Relaxed structures from a DFT study of these cases:
- H2 adsorbed on Cu2O(100) with 5.6 bridging OH per nm² (a model of copper's native oxide), carrying the product of O-H* + RuO4 → O-RuO3(OH)*
- the reaction RuO3(OH)* + H2 → (RuO3(OH)·H2)* (with its H-H bond parted) on Cu2O(100) with 5.6 bridging OH per nm² (a model of copper's native oxide), carrying the product of O-H* + RuO4 → O-RuO3(OH)*
- the reaction RuO3(OH)* + H2 → RuHO3* + H2O on Cu2O(100) with 5.6 bridging OH per nm² (a model of copper's native oxide), carrying the product of O-H* + RuO4 → O-RuO3(OH)*
- the reaction RuO3(OH)* + H2 → RuHO2(OH)2* on Cu2O(100) with 5.6 bridging OH per nm² (a model of copper's native oxide), carrying the product of O-H* + RuO4 → O-RuO3(OH)*

They can include metastable forms and reference structures, such as a clean host or a free molecule. Learned potentials proposed many of the starting structures, and made any amorphous part.

A slab (Cu64H18O44Ru), relaxed in r2SCAN+rVV10 with the first 56 atoms held:
127
Lattice="11.9648 0 0 0 11.9648 0 0 0 27.5" pbc="T T F"
H 2.984 0.804 6.008
H 8.967 0.816 6.012
H 5.975 3.802 6.002
H 11.955 3.81 6.005
H 2.991 6.791 6.003
H 8.97 6.787 6
H 5.982 9.79 6.003
H 11.963 9.783 6.015
O 5.976 2.989 6.521
O 11.957 2.994 6.521
O 2.989 5.976 6.522
O 8.971 5.975 6.521
O 5.98 8.975 6.521
O 11.962 8.967 6.53
O 2.984 11.954 6.526
O 8.966 11.963 6.525
Cu 1.565 0.014 7.71
Cu 4.402 0.014 7.711
Cu 7.549 0.019 7.711
Cu 10.384 0.017 7.71
Cu 1.411 3.013 7.706
Cu 4.558 3.011 7.706
Cu 7.394 3.013 7.707
Cu 10.54 3.014 7.707
Cu 1.57 6.001 7.706
Cu 4.406 5.999 7.708
Cu 7.552 5.999 7.706
Cu 10.388 6.001 7.708
Cu 1.416 8.988 7.714
Cu 4.563 8.997 7.706
Cu 7.397 8.995 7.708
Cu 10.542 8.988 7.713
O 5.975 0.001 8.656
O 2.984 2.989 8.651
O 8.967 2.991 8.653
O 5.98 5.982 8.652
O 11.962 5.983 8.652
O 2.992 8.972 8.655
O 8.968 8.971 8.656
O 11.957 11.963 8.655
Cu 2.983 1.487 9.713
Cu 5.978 1.505 9.71
Cu 8.969 1.488 9.714
Cu 11.959 1.503 9.708
Cu 2.985 4.491 9.708
Cu 5.98 4.481 9.716
Cu 8.97 4.493 9.71
Cu 11.96 4.482 9.714
Cu 2.989 7.469 9.715
Cu 5.978 7.486 9.708
Cu 8.969 7.469 9.718
Cu 11.961 7.485 9.71
Cu 2.986 10.476 9.71
Cu 5.977 10.463 9.717
Cu 8.969 10.476 9.71
Cu 11.958 10.46 9.715
O 6.008 2.989 10.793
O 11.949 2.99 10.785
O 2.957 5.978 10.788
O 8.95 5.978 10.787
O 0.023 8.971 10.8
O 5.955 8.971 10.784
O 2.993 11.96 10.78
O 8.972 11.962 10.806
Cu 7.479 8.988 11.812
Cu 10.456 8.967 11.814
Cu 4.48 11.941 11.847
Cu 1.498 11.96 11.832
Cu 10.477 2.937 11.882
Cu 1.479 2.985 11.856
Cu 4.504 2.981 11.851
Cu 7.495 2.97 11.879
Cu 1.466 5.934 11.863
Cu 4.448 5.966 11.859
Cu 7.464 5.997 11.875
Cu 10.414 5.987 11.895
Cu 1.488 8.946 11.912
Cu 4.482 8.928 11.878
Cu 7.481 11.915 11.89
Cu 10.484 11.957 11.853
O 2.993 2.986 12.899
O 5.946 5.944 12.915
O 11.931 5.926 12.924
O 8.968 9.007 12.863
O 0.027 11.941 12.907
O 5.954 11.938 12.926
O 8.993 2.915 12.956
O 3 8.879 12.959
Cu 2.979 1.415 13.844
Cu 8.738 7.419 13.85
Cu 8.624 1.407 13.928
Cu 5.854 1.549 13.882
Cu 0.028 1.55 13.85
Cu 5.887 4.378 13.873
Cu 11.937 4.368 13.889
Cu 3.02 4.52 13.905
Cu 8.85 4.486 13.895
Cu 3.005 7.322 13.939
Cu 0.219 7.469 13.884
Cu 5.99 7.513 13.868
Cu 0.281 10.382 13.921
Cu 6.022 10.371 13.879
Cu 2.914 10.456 13.875
Cu 8.659 10.491 14.005
O 10.532 10.543 14.811
O 8.584 5.931 14.967
O 0.34 8.866 15.04
O 6.042 8.939 15.032
O 2.844 11.93 14.977
O 8.175 0.026 15.058
O 11.864 2.943 15.052
O 5.721 2.969 15.06
O 2.98 5.904 15.123
H 6.903 8.914 15.492
O 8.879 8.857 15.536
H 9.289 6.125 15.616
H 3.547 11.904 15.637
H 0.648 2.949 15.66
H 6.461 2.966 15.681
H 3.78 5.904 15.664
H 8.796 11.954 15.799
Ru 10.608 9.145 16.052
H 11.594 6.943 16.305
O 10.665 7.218 16.29
H 6.316 5.937 16.452
H 5.831 5.823 17.009
O 10.751 9.8 17.566

A slab (Cu64H18O44Ru), relaxed in r2SCAN+rVV10 with the first 56 atoms held:
127
Lattice="11.9648 0 0 0 11.9648 0 0 0 27.5" pbc="T T F"
H 2.984 0.804 6.008
H 8.967 0.816 6.012
H 5.975 3.802 6.002
H 11.955 3.81 6.005
H 2.991 6.791 6.003
H 8.97 6.787 6
H 5.982 9.79 6.003
H 11.963 9.783 6.015
O 5.976 2.989 6.521
O 11.957 2.994 6.521
O 2.989 5.976 6.522
O 8.971 5.975 6.521
O 5.98 8.975 6.521
O 11.962 8.967 6.53
O 2.984 11.954 6.526
O 8.966 11.963 6.525
Cu 1.565 0.014 7.71
Cu 4.402 0.014 7.711
Cu 7.549 0.019 7.711
Cu 10.384 0.017 7.71
Cu 1.411 3.013 7.706
Cu 4.558 3.011 7.706
Cu 7.394 3.013 7.707
Cu 10.54 3.014 7.707
Cu 1.57 6.001 7.706
Cu 4.406 5.999 7.708
Cu 7.552 5.999 7.706
Cu 10.388 6.001 7.708
Cu 1.416 8.988 7.714
Cu 4.563 8.997 7.706
Cu 7.397 8.995 7.708
Cu 10.542 8.988 7.713
O 5.975 0.001 8.656
O 2.984 2.989 8.651
O 8.967 2.991 8.653
O 5.98 5.982 8.652
O 11.962 5.983 8.652
O 2.992 8.972 8.655
O 8.968 8.971 8.656
O 11.957 11.963 8.655
Cu 2.983 1.487 9.713
Cu 5.978 1.505 9.71
Cu 8.969 1.488 9.714
Cu 11.959 1.503 9.708
Cu 2.985 4.491 9.708
Cu 5.98 4.481 9.716
Cu 8.97 4.493 9.71
Cu 11.96 4.482 9.714
Cu 2.989 7.469 9.715
Cu 5.978 7.486 9.708
Cu 8.969 7.469 9.718
Cu 11.961 7.485 9.71
Cu 2.986 10.476 9.71
Cu 5.977 10.463 9.717
Cu 8.969 10.476 9.71
Cu 11.958 10.46 9.715
O 6.019 2.989 10.793
O 11.949 2.99 10.785
O 2.953 5.978 10.789
O 8.942 5.977 10.787
O 0.024 8.971 10.8
O 5.954 8.97 10.784
O 2.996 11.96 10.78
O 8.964 11.962 10.806
Cu 4.514 2.982 11.848
Cu 7.476 8.992 11.813
Cu 10.459 8.973 11.817
Cu 4.481 11.943 11.848
Cu 1.498 11.962 11.829
Cu 10.483 11.96 11.844
Cu 10.479 2.933 11.885
Cu 1.483 2.984 11.851
Cu 7.504 2.969 11.884
Cu 1.46 5.937 11.861
Cu 4.443 5.964 11.862
Cu 7.458 5.992 11.876
Cu 10.407 5.989 11.895
Cu 4.482 8.926 11.878
Cu 1.49 8.95 11.913
Cu 7.473 11.915 11.89
O 3 2.986 12.891
O 5.941 5.939 12.918
O 11.925 5.934 12.922
O 8.966 9.016 12.861
O 0.024 11.949 12.9
O 5.951 11.939 12.932
O 8.999 2.907 12.964
O 3.002 8.879 12.961
Cu 2.976 1.418 13.84
Cu 0.039 1.555 13.847
Cu 8.744 7.427 13.846
Cu 8.61 1.406 13.939
Cu 5.849 1.553 13.886
Cu 5.881 4.384 13.89
Cu 11.944 4.374 13.885
Cu 2.98 4.518 13.9
Cu 8.86 4.484 13.893
Cu 2.97 7.318 13.935
Cu 0.202 7.482 13.878
Cu 5.982 7.499 13.882
Cu 0.276 10.389 13.912
Cu 6.006 10.368 13.882
Cu 2.912 10.457 13.875
Cu 8.642 10.494 14.008
O 10.518 10.545 14.793
O 11.879 2.948 15.049
O 8.596 5.935 14.954
O 0.334 8.878 15.035
O 6.018 8.934 15.034
O 2.839 11.933 14.974
O 8.134 0.025 15.055
O 5.72 2.971 15.071
O 2.892 5.9 15.118
H 6.874 8.915 15.504
O 8.873 8.857 15.532
H 9.298 6.128 15.607
H 3.542 11.91 15.635
H 0.663 2.955 15.656
H 6.466 2.962 15.683
H 3.662 5.898 15.7
H 8.714 11.95 15.828
Ru 10.601 9.158 16.043
H 11.6 6.962 16.301
O 10.669 7.231 16.286
O 10.73 9.824 17.555
H 7.8 10.126 17.589
H 7.248 10.603 17.737

A slab (Cu64H16O44Ru), relaxed in r2SCAN+rVV10 with the first 56 atoms held:
125
Lattice="11.9648 0 0 0 11.9648 0 0 0 27.5" pbc="T T F"
H 2.984 0.804 6.008
H 8.967 0.816 6.012
H 5.975 3.802 6.002
H 11.955 3.81 6.005
H 2.991 6.791 6.003
H 8.97 6.787 6
H 5.982 9.79 6.003
H 11.963 9.783 6.015
O 5.976 2.989 6.521
O 11.957 2.994 6.521
O 2.989 5.976 6.522
O 8.971 5.975 6.521
O 5.98 8.975 6.521
O 11.962 8.967 6.53
O 2.984 11.954 6.526
O 8.966 11.963 6.525
Cu 1.565 0.014 7.71
Cu 4.402 0.014 7.711
Cu 7.549 0.019 7.711
Cu 10.384 0.017 7.71
Cu 1.411 3.013 7.706
Cu 4.558 3.011 7.706
Cu 7.394 3.013 7.707
Cu 10.54 3.014 7.707
Cu 1.57 6.001 7.706
Cu 4.406 5.999 7.708
Cu 7.552 5.999 7.706
Cu 10.388 6.001 7.708
Cu 1.416 8.988 7.714
Cu 4.563 8.997 7.706
Cu 7.397 8.995 7.708
Cu 10.542 8.988 7.713
O 5.975 0.001 8.656
O 2.984 2.989 8.651
O 8.967 2.991 8.653
O 5.98 5.982 8.652
O 11.962 5.983 8.652
O 2.992 8.972 8.655
O 8.968 8.971 8.656
O 11.957 11.963 8.655
Cu 2.983 1.487 9.713
Cu 5.978 1.505 9.71
Cu 8.969 1.488 9.714
Cu 11.959 1.503 9.708
Cu 2.985 4.491 9.708
Cu 5.98 4.481 9.716
Cu 8.97 4.493 9.71
Cu 11.96 4.482 9.714
Cu 2.989 7.469 9.715
Cu 5.978 7.486 9.708
Cu 8.969 7.469 9.718
Cu 11.961 7.485 9.71
Cu 2.986 10.476 9.71
Cu 5.977 10.463 9.717
Cu 8.969 10.476 9.71
Cu 11.958 10.46 9.715
O 5.992 2.99 10.79
O 11.936 2.988 10.788
O 2.976 5.979 10.791
O 8.972 5.98 10.793
O 0.071 8.972 10.799
O 5.878 8.97 10.769
O 2.984 11.961 10.792
O 8.996 11.961 10.796
Cu 7.428 8.964 11.731
Cu 10.484 8.952 11.765
Cu 1.498 0.019 11.871
Cu 1.46 2.98 11.869
Cu 4.493 2.982 11.852
Cu 7.476 2.977 11.873
Cu 10.454 2.968 11.879
Cu 1.49 5.917 11.87
Cu 4.463 5.97 11.873
Cu 7.486 5.995 11.881
Cu 10.446 5.968 11.897
Cu 4.443 8.952 11.9
Cu 7.511 11.919 11.885
Cu 4.479 11.951 11.862
Cu 10.482 11.952 11.887
Cu 1.501 8.972 11.956
O 8.944 8.964 12.727
O 0.018 0.043 12.949
O 2.984 2.983 12.898
O 11.959 5.852 12.927
O 5.969 5.952 12.924
O 5.984 11.943 12.915
O 8.963 2.966 12.951
O 3.002 8.934 13.019
Cu 8.857 7.439 13.821
Cu 3.056 1.441 13.877
Cu 8.921 1.381 13.883
Cu 5.989 1.542 13.88
Cu 11.867 1.599 13.914
Cu 11.871 4.329 13.938
Cu 5.986 4.387 13.886
Cu 3.048 4.512 13.903
Cu 8.917 4.547 13.889
Cu 6.062 7.512 13.88
Cu 6.07 10.382 13.874
Cu 3.016 10.524 13.924
Cu 8.845 10.466 13.858
Cu 0.299 7.343 13.977
Cu 3.011 7.352 13.954
Cu 0.339 10.492 13.98
O 0.585 8.893 14.92
O 3.003 0.023 15.043
O 8.791 5.999 14.978
O 6.139 8.949 15.028
O 8.827 11.914 15.007
O 5.938 2.962 15.058
O 11.689 2.956 15.148
O 3.013 5.905 15.104
O 9.385 8.925 15.201
H 9.713 11.73 15.426
H 9.623 6.176 15.502
H 6.979 8.946 15.509
H 3.754 0.015 15.649
H 6.716 2.961 15.629
O 11.156 10.848 15.562
H 3.795 5.907 15.669
H 0.439 2.934 15.795
O 11.053 6.95 15.893
Ru 10.972 9.061 16.033
H 11.596 6.616 16.617
O 11.053 8.976 17.708

A slab (Cu64H18O44Ru), relaxed in r2SCAN+rVV10 with the first 56 atoms held:
127
Lattice="11.9648 0 0 0 11.9648 0 0 0 27.5" pbc="T T F"
H 2.984 0.804 6.008
H 8.967 0.816 6.012
H 5.975 3.802 6.002
H 11.955 3.81 6.005
H 2.991 6.791 6.003
H 8.97 6.787 6
H -0.001 9.783 6.015
H 5.982 9.79 6.003
O 5.976 2.989 6.521
O 11.957 2.994 6.521
O 2.989 5.976 6.522
O 8.971 5.975 6.521
O 5.98 8.975 6.521
O 11.962 8.967 6.53
O 2.984 11.954 6.526
O 8.966 11.963 6.525
Cu 1.565 0.014 7.71
Cu 4.402 0.014 7.711
Cu 7.549 0.019 7.712
Cu 10.384 0.017 7.71
Cu 1.411 3.013 7.706
Cu 4.558 3.011 7.706
Cu 7.394 3.013 7.707
Cu 10.54 3.014 7.707
Cu 1.57 6.001 7.706
Cu 4.406 5.999 7.708
Cu 7.552 5.999 7.706
Cu 10.388 6.001 7.708
Cu 1.416 8.988 7.714
Cu 4.563 8.997 7.706
Cu 7.397 8.995 7.708
Cu 10.542 8.988 7.713
O 5.975 0.001 8.656
O 2.984 2.988 8.651
O 8.967 2.99 8.653
O 5.98 5.982 8.652
O 11.962 5.983 8.652
O 2.992 8.972 8.655
O 8.968 8.971 8.656
O 11.957 11.963 8.655
Cu 2.983 1.487 9.714
Cu 5.978 1.505 9.71
Cu 8.969 1.488 9.714
Cu 11.958 1.503 9.708
Cu 2.985 4.491 9.708
Cu 5.98 4.481 9.716
Cu 8.97 4.493 9.71
Cu 11.96 4.482 9.714
Cu 2.989 7.469 9.715
Cu 5.978 7.486 9.708
Cu 8.969 7.469 9.718
Cu 11.961 7.485 9.71
Cu 2.986 10.476 9.71
Cu 5.977 10.464 9.717
Cu 8.969 10.476 9.71
Cu 11.958 10.46 9.715
O 0.019 2.99 10.789
O 5.971 2.99 10.79
O 2.998 5.978 10.785
O 8.98 5.98 10.792
O 0.024 8.97 10.791
O 5.943 8.972 10.789
O 3.012 11.959 10.791
O 8.921 11.961 10.791
Cu 1.501 0.036 11.833
Cu 10.427 0.029 11.839
Cu 7.456 8.985 11.833
Cu 1.507 2.976 11.875
Cu 4.496 2.962 11.883
Cu 7.463 3.007 11.862
Cu 10.484 3.007 11.853
Cu 1.519 5.931 11.87
Cu 10.477 5.946 11.867
Cu 4.483 5.99 11.868
Cu 7.484 5.991 11.865
Cu 1.484 8.961 11.904
Cu 4.473 8.975 11.893
Cu 10.512 8.987 11.883
Cu 4.475 11.947 11.903
Cu 7.452 11.95 11.897
O 11.949 0.088 12.864
O 3.004 2.934 12.95
O 8.975 3.021 12.904
O 0.021 5.895 12.923
O 5.982 6.001 12.926
O 8.968 8.975 12.868
O 2.983 8.969 12.966
O 5.965 11.952 12.978
Cu 11.913 10.418 13.717
Cu 8.96 7.386 13.819
Cu 11.942 7.498 13.818
Cu 2.845 1.38 13.913
Cu 9.026 1.467 13.868
Cu 6.003 1.572 13.9
Cu 11.929 1.608 13.896
Cu 5.99 4.427 13.872
Cu 11.945 4.362 13.928
Cu 3.019 4.512 13.884
Cu 9.012 4.57 13.884
Cu 2.984 7.386 13.893
Cu 6.09 7.56 13.891
Cu 6.097 10.389 13.924
Cu 2.803 10.53 13.909
Cu 9.029 10.499 13.924
O 11.873 8.992 14.843
O 8.986 0.039 15.015
O 2.962 5.944 15.042
O 8.943 5.993 15.036
O 5.961 3.009 15.055
O 11.841 2.971 15.138
O 6.16 8.964 15.083
O 2.606 11.939 15.093
H 9.719 0.023 15.645
H 6.755 3.021 15.603
H 3.74 5.956 15.612
H 9.745 6.102 15.577
H 7.004 8.957 15.557
H 0.651 2.963 15.713
O 9.201 9.243 15.697
H 3.308 11.919 15.755
H 0.19 10.927 16.093
Ru 10.726 9.019 16.409
O 11.132 7.161 16.54
O 11.506 10.707 16.788
H 10.988 6.926 17.471
O 10.55 8.862 18.309
H 10.712 9.73 18.701

A slab (Cu64H18O44Ru), relaxed in r2SCAN+rVV10 with the first 56 atoms held:
127
Lattice="11.9648 0 0 0 11.9648 0 0 0 27.5" pbc="T T F"
H 2.984 0.804 6.008
H 8.967 0.816 6.012
H 5.975 3.802 6.002
H 11.955 3.81 6.005
H 2.991 6.791 6.003
H 8.97 6.787 6
H 5.982 9.79 6.003
H 11.963 9.783 6.015
O 5.976 2.989 6.521
O 11.957 2.994 6.521
O 2.989 5.976 6.522
O 8.971 5.975 6.521
O 5.98 8.975 6.521
O 11.962 8.967 6.53
O 2.984 11.954 6.526
O 8.966 11.963 6.525
Cu 1.565 0.014 7.71
Cu 4.402 0.014 7.711
Cu 7.549 0.019 7.711
Cu 10.384 0.017 7.71
Cu 1.411 3.013 7.706
Cu 4.558 3.011 7.706
Cu 7.394 3.013 7.707
Cu 10.54 3.014 7.707
Cu 1.57 6.001 7.706
Cu 4.406 5.999 7.708
Cu 7.552 5.999 7.706
Cu 10.388 6.001 7.708
Cu 1.416 8.988 7.714
Cu 4.563 8.997 7.706
Cu 7.397 8.995 7.708
Cu 10.542 8.988 7.713
O 5.975 0.001 8.656
O 2.984 2.989 8.651
O 8.967 2.991 8.653
O 5.98 5.982 8.652
O 11.962 5.983 8.652
O 2.992 8.972 8.655
O 8.968 8.971 8.656
O 11.957 11.963 8.655
Cu 2.983 1.487 9.713
Cu 5.978 1.505 9.71
Cu 8.969 1.488 9.714
Cu 11.959 1.503 9.708
Cu 2.985 4.491 9.708
Cu 5.98 4.481 9.716
Cu 8.97 4.493 9.71
Cu 11.96 4.482 9.714
Cu 2.989 7.469 9.715
Cu 5.978 7.486 9.708
Cu 8.969 7.469 9.718
Cu 11.961 7.485 9.71
Cu 2.986 10.476 9.71
Cu 5.977 10.463 9.717
Cu 8.969 10.476 9.71
Cu 11.958 10.46 9.715
O 6.016 2.989 10.793
O 11.949 2.99 10.785
O 2.953 5.978 10.788
O 8.942 5.978 10.787
O 0.026 8.971 10.8
O 5.955 8.97 10.785
O 2.999 11.96 10.78
O 8.964 11.962 10.807
Cu 4.511 2.981 11.849
Cu 7.478 8.995 11.813
Cu 10.461 8.977 11.817
Cu 1.5 11.96 11.828
Cu 10.483 11.959 11.844
Cu 10.478 2.933 11.883
Cu 1.482 2.981 11.852
Cu 7.5 2.969 11.883
Cu 1.46 5.935 11.861
Cu 4.442 5.964 11.862
Cu 7.456 5.993 11.875
Cu 10.407 5.987 11.894
Cu 1.491 8.95 11.913
Cu 4.484 8.925 11.88
Cu 4.483 11.941 11.851
Cu 7.475 11.915 11.895
O 2.999 2.983 12.892
O 5.94 5.939 12.917
O 11.924 5.929 12.922
O 8.969 9.024 12.861
O 0.025 11.944 12.898
O 5.952 11.937 12.936
O 8.996 2.908 12.962
O 3.004 8.877 12.961
Cu 2.976 1.415 13.842
Cu 0.034 1.551 13.846
Cu 8.749 7.432 13.842
Cu 8.614 1.407 13.938
Cu 5.851 1.552 13.886
Cu 5.882 4.384 13.89
Cu 11.94 4.369 13.885
Cu 2.978 4.516 13.9
Cu 8.86 4.486 13.89
Cu 2.969 7.317 13.935
Cu 0.198 7.477 13.878
Cu 5.989 7.5 13.881
Cu 0.275 10.385 13.911
Cu 6.015 10.365 13.884
Cu 2.914 10.455 13.876
Cu 8.65 10.5 14.012
O 10.528 10.552 14.804
O 8.599 5.94 14.948
O 11.871 2.943 15.048
O 0.332 8.874 15.033
O 6.038 8.931 15.037
O 2.838 11.93 14.975
O 8.161 0.03 15.071
O 5.722 2.972 15.07
O 2.89 5.899 15.118
H 6.901 8.908 15.494
O 8.877 8.865 15.529
H 9.3 6.133 15.603
H 3.537 11.908 15.64
H 0.655 2.949 15.656
H 6.466 2.962 15.683
H 3.66 5.896 15.7
H 8.78 11.961 15.814
Ru 10.604 9.156 16.047
H 11.595 6.956 16.3
O 10.664 7.228 16.286
O 10.749 9.814 17.56
H 0.961 0.419 22.294
H 0.878 11.745 22.661

A slab (Cu64H18O44Ru), relaxed in r2SCAN+rVV10 with the first 56 atoms held:
127
Lattice="11.9648 0 0 0 11.9648 0 0 0 27.5" pbc="T T F"
H 2.984 0.804 6.008
H 8.967 0.816 6.012
H 5.975 3.802 6.002
H 11.955 3.81 6.005
H 2.991 6.791 6.003
H 8.97 6.787 6
H 5.982 9.79 6.003
H 11.963 9.783 6.015
O 5.976 2.989 6.521
O 11.957 2.994 6.521
O 2.989 5.976 6.522
O 8.971 5.975 6.521
O 5.98 8.975 6.521
O 11.962 8.967 6.53
O 2.984 11.954 6.526
O 8.966 11.963 6.525
Cu 1.565 0.014 7.71
Cu 4.402 0.014 7.711
Cu 7.549 0.019 7.711
Cu 10.384 0.017 7.71
Cu 1.411 3.013 7.706
Cu 4.558 3.011 7.706
Cu 7.394 3.013 7.707
Cu 10.54 3.014 7.707
Cu 1.57 6.001 7.706
Cu 4.406 5.999 7.708
Cu 7.552 5.999 7.706
Cu 10.388 6.001 7.708
Cu 1.416 8.988 7.714
Cu 4.563 8.997 7.706
Cu 7.397 8.995 7.708
Cu 10.542 8.988 7.713
O 5.975 0.001 8.656
O 2.984 2.989 8.651
O 8.967 2.991 8.653
O 5.98 5.982 8.652
O 11.962 5.983 8.652
O 2.992 8.972 8.655
O 8.968 8.971 8.656
O 11.957 11.963 8.655
Cu 2.983 1.487 9.713
Cu 5.978 1.505 9.71
Cu 8.969 1.488 9.714
Cu 11.959 1.503 9.708
Cu 2.985 4.491 9.708
Cu 5.98 4.481 9.716
Cu 8.97 4.493 9.71
Cu 11.96 4.482 9.714
Cu 2.989 7.469 9.715
Cu 5.978 7.486 9.708
Cu 8.969 7.469 9.718
Cu 11.961 7.485 9.71
Cu 2.986 10.476 9.71
Cu 5.977 10.463 9.717
Cu 8.969 10.476 9.71
Cu 11.958 10.46 9.715
O 6.017 2.989 10.793
O 11.949 2.99 10.785
O 2.953 5.978 10.788
O 8.944 5.978 10.787
O 0.024 8.971 10.801
O 5.952 8.97 10.784
O 2.999 11.96 10.779
O 8.965 11.962 10.807
Cu 4.513 2.982 11.848
Cu 7.474 8.994 11.811
Cu 10.458 8.977 11.818
Cu 4.483 11.942 11.85
Cu 1.501 11.962 11.827
Cu 10.486 11.96 11.843
Cu 10.479 2.937 11.886
Cu 1.482 2.984 11.852
Cu 7.502 2.973 11.883
Cu 1.46 5.937 11.861
Cu 4.442 5.963 11.862
Cu 7.457 5.992 11.874
Cu 10.408 5.989 11.894
Cu 1.489 8.949 11.913
Cu 4.481 8.926 11.88
Cu 7.475 11.916 11.893
O 3 2.985 12.891
O 5.94 5.938 12.916
O 11.925 5.933 12.924
O 8.964 9.023 12.859
O 0.028 11.95 12.898
O 5.951 11.94 12.935
O 8.998 2.916 12.963
O 3.001 8.877 12.962
Cu 2.974 1.418 13.841
Cu 0.045 1.558 13.843
Cu 8.742 7.434 13.844
Cu 8.605 1.413 13.933
Cu 5.85 1.554 13.888
Cu 5.882 4.384 13.891
Cu 11.944 4.374 13.888
Cu 2.98 4.517 13.9
Cu 8.857 4.491 13.894
Cu 2.97 7.317 13.936
Cu 0.197 7.48 13.882
Cu 5.982 7.499 13.88
Cu 0.279 10.39 13.911
Cu 6.009 10.367 13.882
Cu 2.91 10.456 13.876
Cu 8.639 10.501 14.009
O 10.52 10.547 14.785
O 8.591 5.943 14.954
O 0.329 8.879 15.036
O 6.028 8.932 15.034
O 2.832 11.933 14.974
O 8.154 0.034 15.063
O 11.882 2.947 15.051
O 5.72 2.973 15.072
O 2.892 5.899 15.119
H 6.89 8.91 15.493
O 8.866 8.871 15.528
H 9.29 6.137 15.611
H 3.529 11.91 15.641
H 0.671 2.955 15.653
H 6.464 2.962 15.687
H 3.663 5.896 15.701
H 8.777 0.013 15.804
Ru 10.595 9.168 16.041
H 11.586 6.971 16.319
O 10.656 7.242 16.297
H 10.538 1.141 16.71
H 10.524 0.548 17.164
O 10.736 9.845 17.547

A slab (Cu64H16O44Ru), relaxed in r2SCAN+rVV10 with the first 56 atoms held:
125
Lattice="11.9648 0 0 0 11.9648 0 0 0 27.5" pbc="T T F"
H 2.984 0.804 6.008
H 8.967 0.816 6.012
H 5.975 3.802 6.002
H 11.955 3.81 6.005
H 2.991 6.791 6.003
H 8.97 6.787 6
H -0.001 9.783 6.015
H 5.982 9.79 6.003
O 5.976 2.989 6.521
O 11.957 2.994 6.521
O 2.989 5.976 6.522
O 8.971 5.975 6.521
O 5.98 8.975 6.521
O 11.962 8.967 6.53
O 2.984 11.954 6.526
O 8.966 11.963 6.525
Cu 1.565 0.014 7.71
Cu 4.402 0.014 7.711
Cu 7.549 0.019 7.712
Cu 10.384 0.017 7.71
Cu 1.411 3.013 7.706
Cu 4.558 3.011 7.706
Cu 7.394 3.013 7.707
Cu 10.54 3.014 7.707
Cu 1.57 6.001 7.706
Cu 4.406 5.999 7.708
Cu 7.552 5.999 7.706
Cu 10.388 6.001 7.708
Cu 1.416 8.988 7.714
Cu 4.563 8.997 7.706
Cu 7.397 8.995 7.708
Cu 10.542 8.988 7.713
O 5.975 0.001 8.656
O 2.984 2.988 8.651
O 8.967 2.99 8.653
O 5.98 5.982 8.652
O 11.962 5.983 8.652
O 2.992 8.972 8.655
O 8.968 8.971 8.656
O 11.957 11.963 8.655
Cu 2.983 1.487 9.714
Cu 5.978 1.505 9.71
Cu 8.969 1.488 9.714
Cu 11.958 1.503 9.708
Cu 2.985 4.491 9.708
Cu 5.98 4.481 9.716
Cu 8.97 4.493 9.71
Cu 11.96 4.482 9.714
Cu 2.989 7.469 9.715
Cu 5.978 7.486 9.708
Cu 8.969 7.469 9.718
Cu 11.961 7.485 9.71
Cu 2.986 10.476 9.71
Cu 5.977 10.464 9.718
Cu 8.969 10.476 9.71
Cu 11.958 10.46 9.715
O 5.988 2.989 10.792
O 11.944 2.988 10.79
O 2.982 5.979 10.791
O 8.978 5.98 10.792
O 0.079 8.971 10.798
O 5.897 8.971 10.769
O 2.994 11.96 10.793
O 8.945 11.961 10.794
Cu 7.442 8.967 11.739
Cu 1.484 0.01 11.84
Cu 10.498 8.96 11.775
Cu 1.473 2.962 11.868
Cu 4.497 2.954 11.867
Cu 7.473 2.975 11.877
Cu 10.459 2.967 11.876
Cu 1.497 5.902 11.869
Cu 4.47 5.965 11.869
Cu 7.494 5.993 11.879
Cu 10.453 5.957 11.892
Cu 1.52 8.969 11.944
Cu 4.464 8.954 11.9
Cu 4.466 11.942 11.894
Cu 7.476 11.921 11.907
Cu 10.44 11.948 11.865
O 8.956 8.974 12.737
O 11.952 0.025 12.903
O 2.989 2.933 12.914
O 8.966 2.971 12.948
O -0.001 5.823 12.923
O 5.976 5.948 12.918
O 3.022 8.928 13.01
O 5.96 11.937 12.957
Cu 8.886 7.45 13.829
Cu 2.906 1.401 13.914
Cu 8.958 1.39 13.886
Cu 5.984 1.537 13.912
Cu 11.904 1.572 13.897
Cu 11.899 4.299 13.932
Cu 5.991 4.389 13.887
Cu 3.055 4.477 13.897
Cu 8.936 4.55 13.89
Cu 3.027 7.34 13.937
Cu 6.094 7.499 13.884
Cu 6.089 10.376 13.907
Cu 0.315 10.453 13.906
Cu 2.941 10.51 13.931
Cu 8.883 10.478 13.865
Cu 0.319 7.313 13.965
O 0.621 8.877 14.88
O 8.832 6.005 14.978
O 6.178 8.928 15.036
O 8.907 11.925 15.014
O 11.76 2.923 15.145
O 5.927 2.973 15.063
O 3.022 5.886 15.078
O 2.909 11.947 15.083
O 9.449 8.951 15.207
H 9.798 11.745 15.422
H 9.666 6.181 15.499
H 7.013 8.927 15.527
O 11.262 10.863 15.57
H 2.118 11.909 15.636
H 6.686 2.971 15.659
H 3.797 5.887 15.654
H 0.532 2.925 15.767
O 11.093 6.954 15.894
Ru 11.041 9.069 16.027
H 11.622 6.617 16.625
O 11.141 8.981 17.703
